Relaxed crystal structures

Cu2HfO5 (C2/m), relaxed in r2SCAN:
{"group": "C2/m", "cell": {"a": 17.448, "b": 3.567, "c": 6.177, "beta": 102.01}, "sites": [["Cu", "4i", 0.1471, 0, 0.7029], ["Cu", "4i", 0.3475, 0, 0.8005], ["Hf", "2a", 0, 0, 0], ["Hf", "2d", 0, 0.5, 0.5], ["O", "4i", 0.0403, 0, 0.6881], ["O", "4i", 0.1304, 0, 0.0759], ["O", "4i", 0.2467, 0, 0.6836], ["O", "4i", 0.3708, 0, 0.3901], ["O", "4i", 0.459, 0, 0.8069]]}

Cu2HfO5 (P21), relaxed in r2SCAN:
{"group": "P2_1", "cell": {"a": 10.056, "b": 3.308, "c": 5.355, "beta": 106.37}, "sites": [["Hf", "2a", 0.2465, 0, 0.0146], ["Cu", "2a", 0.3971, 0.352, 0.5793], ["Cu", "2a", 0.0935, 0.2907, 0.3838], ["O", "2a", 0.134, 0.499, 0.0951], ["O", "2a", 0.3226, 0.495, 0.85], ["O", "2a", 0.4531, 0.1841, 0.2965], ["O", "2a", 0.0737, 0.0394, 0.6741], ["O", "2a", 0.2542, 1.0169, 0.4285]]}

Cu2HfO5 (P21), relaxed in r2SCAN:
{"group": "P2_1", "cell": {"a": 41.631, "b": 3.475, "c": 5.211, "beta": 79.79}, "sites": [["Hf", "2a", 0.0164, 0.5109, 0.736], ["Hf", "2a", 0.0751, 0.0115, 0.2829], ["Hf", "2a", 0.1077, 0.5132, 0.7554], ["Hf", "2a", 0.1674, 0.0007, 0.3133], ["Cu", "2a", 0.1891, 0.3366, 0.7937], ["Cu", "2a", 0.238, 0.2345, 0.2077], ["Cu", "2a", 0.2902, 0.163, 0.621], ["Cu", "2a", 0.2947, 0.6625, 0.1157], ["Cu", "2a", 0.348, 0.6704, 0.5215], ["Cu", "2a", 0.3484, 0.1669, 0.0205], ["Cu", "2a", 0.4025, 0.1569, 0.4138], ["Cu", "2a", 0.4025, 0.68, 0.9137], ["O", "2a", 0.0216, 0.0109, 0.9334], ["O", "2a", 0.024, 0.0109, 0.4418], ["O", "2a", 0.0698, 0.5119, 0.0858], ["O", "2a", 0.0675, 0.5103, 0.5766], ["O", "2a", 0.1129, 0.0125, 0.9519], ["O", "2a", 0.1157, 0.0078, 0.4592], ["O", "2a", 0.1626, 0.5014, 0.1021], ["O", "2a", 0.1587, 0.5163, 0.5949], ["O", "2a", 0.2096, 0.0324, 0.0107], ["O", "2a", 0.2078, 0.0721, 0.4902], ["O", "2a", 0.2682, 0.4003, 0.9276], ["O", "2a", 0.2675, 0.4402, 0.3974], ["O", "2a", 0.3201, 0.8962, 0.8195], ["O", "2a", 0.3201, 0.9355, 0.3217], ["O", "2a", 0.3761, 0.3882, 0.7178], ["O", "2a", 0.3761, 0.4499, 0.2188], ["O", "2a", 0.4245, 0.8616, 0.6067], ["O", "2a", 0.4245, -0.0228, 0.1057], ["O", "2a", 0.4956, -0.2489, 0.7547], ["O", "2a", 0.5223, 0.8943, 0.7214]]}

Cu2HfO5 (C2/m), relaxed in r2SCAN:
{"group": "C2/m", "cell": {"a": 11.194, "b": 5.34, "c": 3.982, "beta": 103.93}, "sites": [["Cu", "4i", 0.2588, 0, 0.0165], ["Hf", "2a", 0, 0, 0], ["O", "2c", 0, 0, 0.5], ["O", "8j", 0.1562, 0.2421, 0.1117]]}

Cu2HfO5 (Imm2), relaxed in r2SCAN:
{"group": "Imm2", "cell": {"a": 10.267, "b": 5.025, "c": 3.987}, "sites": [["Hf", "2a", 0, 0, 0], ["O", "2a", 0, 0, 0.5149], ["Cu", "4c", 0.2541, 0, 0.306], ["O", "8e", 0.1626, 0.2526, 0.065]]}

Cu2HfO5 (P1), relaxed in r2SCAN:
{"group": "P1", "cell": {"a": 52.392, "b": 3.503, "c": 5.206, "alpha": 90.18, "beta": 80.44, "gamma": 88.35}, "sites": [["Hf", "1a", 0.1339, 0, 0.313], ["Hf", "1a", 0.0928, 0.5324, 0.815], ["Hf", "1a", 0.0598, 0.0458, 0.3633], ["Hf", "1a", 0.0254, 0.5584, 0.9199], ["Hf", "1a", 0.9865, 0.0774, 0.5215], ["Hf", "1a", 0.957, 0.5888, 1.0851], ["Hf", "1a", 0.9126, 0.1097, 0.7611], ["Hf", "1a", 0.8864, 0.62, 0.3235], ["Hf", "1a", 0.8382, 0.142, 0.0546], ["Hf", "1a", 0.8154, 0.6513, 0.6046], ["Cu", "1a", 0.1541, 0.3255, 0.7906], ["Cu", "1a", 0.191, 0.2003, 0.2118], ["Cu", "1a", 0.2319, 0.1077, 0.6398], ["Cu", "1a", 0.2356, 0.6082, 0.1341], ["Cu", "1a", 0.2777, 0.5891, 0.5584], ["Cu", "1a", 0.2779, 0.0944, 0.0579], ["Cu", "1a", 0.3221, 0.0734, 0.4781], ["Cu", "1a", 0.3221, 0.5739, 0.9781], ["Cu", "1a", 0.3664, 0.5541, 0.397], ["Cu", "1a", 0.3664, 0.0542, 0.897], ["Cu", "1a", 0.4106, 0.0346, 0.314], ["Cu", "1a", 0.4106, 0.5347, 0.814], ["Cu", "1a", 0.4549, 0.5152, 0.228], ["Cu", "1a", 0.4549, 0.0152, 0.728], ["Cu", "1a", 0.4991, -0.0041, 0.1376], ["Cu", "1a", 0.4991, 0.4955, 0.6376], ["Cu", "1a", 0.5435, 0.9713, 0.5411], ["Cu", "1a", 0.5435, 0.481, 0.041], ["Cu", "1a", 0.5862, 0.4695, 0.4374], ["Cu", "1a", 0.5863, 0.9456, -0.0625], ["O", "1a", 0.0263, 0.0592, 0.1103], ["O", "1a", 0.0241, 0.0609, 0.6131], ["O", "1a", 0.06, 0.5449, 0.1599], ["O", "1a", 0.0596, 0.5446, 0.659], ["O", "1a", 0.0939, 0.0308, 1.0058], ["O", "1a", 0.0955, 0.0263, 0.5033], ["O", "1a", 0.1314, 0.503, 0.0956], ["O", "1a", 0.1303, 0.5232, 0.5922], ["O", "1a", 0.9901, 0.575, 0.3064], ["O", "1a", 0.9891, 0.5762, 0.8052], ["O", "1a", 0.9527, 0.092, 0.7963], ["O", "1a", 0.9556, 0.0904, 0.2857], ["O", "1a", 0.9181, 0.6072, 0.0351], ["O", "1a", 0.9171, 0.607, 0.5475], ["O", "1a", 0.8803, 0.1233, 1.049], ["O", "1a", 0.8829, 0.1224, 0.532], ["O", "1a", 0.8464, 0.6383, 0.3102], ["O", "1a", 0.8435, 0.6391, 0.8295], ["O", "1a", 0.8081, 0.1553, 0.839], ["O", "1a", 0.8095, 0.1538, 0.3651], ["O", "1a", 0.1689, 0.0092, 0.0126], ["O", "1a", 0.1674, 0.0443, 0.4859], ["O", "1a", 0.2143, 0.376, 0.9353], ["O", "1a", 0.2142, 0.3888, 0.4098], ["O", "1a", 0.2556, 0.8501, 0.8454], ["O", "1a", 0.2557, 0.8608, 0.3504], ["O", "1a", 0.2999, 0.3275, 0.7683], ["O", "1a", 0.3, 0.3395, 0.268], ["O", "1a", 0.3442, 0.8069, 0.6878], ["O", "1a", 0.3443, 0.8211, 0.1876], ["O", "1a", 0.3884, 0.2854, 0.6058], ["O", "1a", 0.3886, 0.3035, 0.1057], ["O", "1a", 0.4327, 0.7628, 0.5215], ["O", "1a", 0.4328, 0.787, 1.0213], ["O", "1a", 0.4769, 0.2388, 0.4334], ["O", "1a", 0.4771, 0.2721, 0.9333], ["O", "1a", 0.5213, 0.7593, -0.1601], ["O", "1a", 0.5211, 0.7125, 0.34], ["O", "1a", 0.5655, 0.2483, -0.2601], ["O", "1a", 0.5654, 0.1847, 0.2402], ["O", "1a", 0.6037, 0.7576, -0.3682], ["O", "1a", 0.6036, -0.3598, 0.1306], ["O", "1a", 0.6714, 0.5734, -0.2376], ["O", "1a", 0.6933, 0.6834, -0.263], ["O", "1a", 0.6465, 0.1917, 0.3202], ["O", "1a", 0.6677, 1.0434, 0.2659], ["O", "1a", 0.7309, 0.1754, 1.0276], ["O", "1a", 0.766, 0.668, 0.6489], ["O", "1a", 0.7199, 0.33, 0.2236], ["O", "1a", 0.7536, 0.8133, 0.4971]]}

Cu2HfO5 (P1), relaxed in r2SCAN:
{"group": "P1", "cell": {"a": 10.425, "b": 3.371, "c": 5.018, "alpha": 89.46, "beta": 87.54, "gamma": 81.46}, "sites": [["Hf", "1a", 0.99, 0.505, 0], ["Hf", "1a", 0.1783, 0.9199, 0.5294], ["Cu", "1a", 0.3226, 0.1876, 0.0077], ["Cu", "1a", 0.5027, 0.0522, 0.4925], ["Cu", "1a", 0.7053, 0.8865, 1.0345], ["Cu", "1a", 0.7312, 0.3821, 0.5313], ["O", "1a", 0.0477, -0.0115, 0.2227], ["O", "1a", 0.0035, -0.0024, 0.7378], ["O", "1a", 0.245, 0.394, 0.3221], ["O", "1a", 0.1833, 0.4245, 0.8173], ["O", "1a", 0.4426, 0.886, 0.1905], ["O", "1a", 0.3747, 0.8867, 0.7034], ["O", "1a", 0.6253, 0.2563, 0.2777], ["O", "1a", 0.6144, 0.1648, 0.7566], ["O", "1a", 0.8197, 0.6714, 0.2895], ["O", "1a", 0.8077, 0.5289, 0.8255]]}

Cu2HfO5 (P21), relaxed in r2SCAN+U:
{"group": "P2_1", "cell": {"a": 10.057, "b": 3.308, "c": 5.364, "beta": 106.41}, "sites": [["Hf", "2a", 0.2466, 0, 0.0145], ["Cu", "2a", 0.3971, 0.3519, 0.5794], ["Cu", "2a", 0.0935, 0.2904, 0.3835], ["O", "2a", 0.1337, 0.4987, 0.0941], ["O", "2a", 0.3224, 0.495, 0.8503], ["O", "2a", 0.4529, 0.1866, 0.2951], ["O", "2a", 0.0741, 0.0393, 0.6745], ["O", "2a", 0.2544, 0.0143, 0.4271]]}

Cu2HfO5 (P21/m), relaxed in r2SCAN:
{"group": "P2_1/m", "cell": {"a": 7.213, "b": 5.791, "c": 8.472, "beta": 96.81}, "sites": [["Cu", "2a", 0, 0, 0], ["Cu", "2b", 0.5, 0, 0], ["Cu", "4f", 0.1167, 0.001, 0.3505], ["Hf", "2e", 0.5044, 0.25, 0.6214], ["Hf", "2e", 0.7375, 0.25, 0.2792], ["O", "2e", 0.0072, 0.25, 0.4355], ["O", "2e", 0.1464, 0.25, 0.0565], ["O", "2e", 0.6534, 0.25, 0.0209], ["O", "2e", 0.783, 0.25, 0.736], ["O", "4f", 0.0817, 0.4992, 0.8015], ["O", "4f", 0.3205, 0.5152, 0.51], ["O", "4f", 0.4695, 0.0023, 0.7853]]}
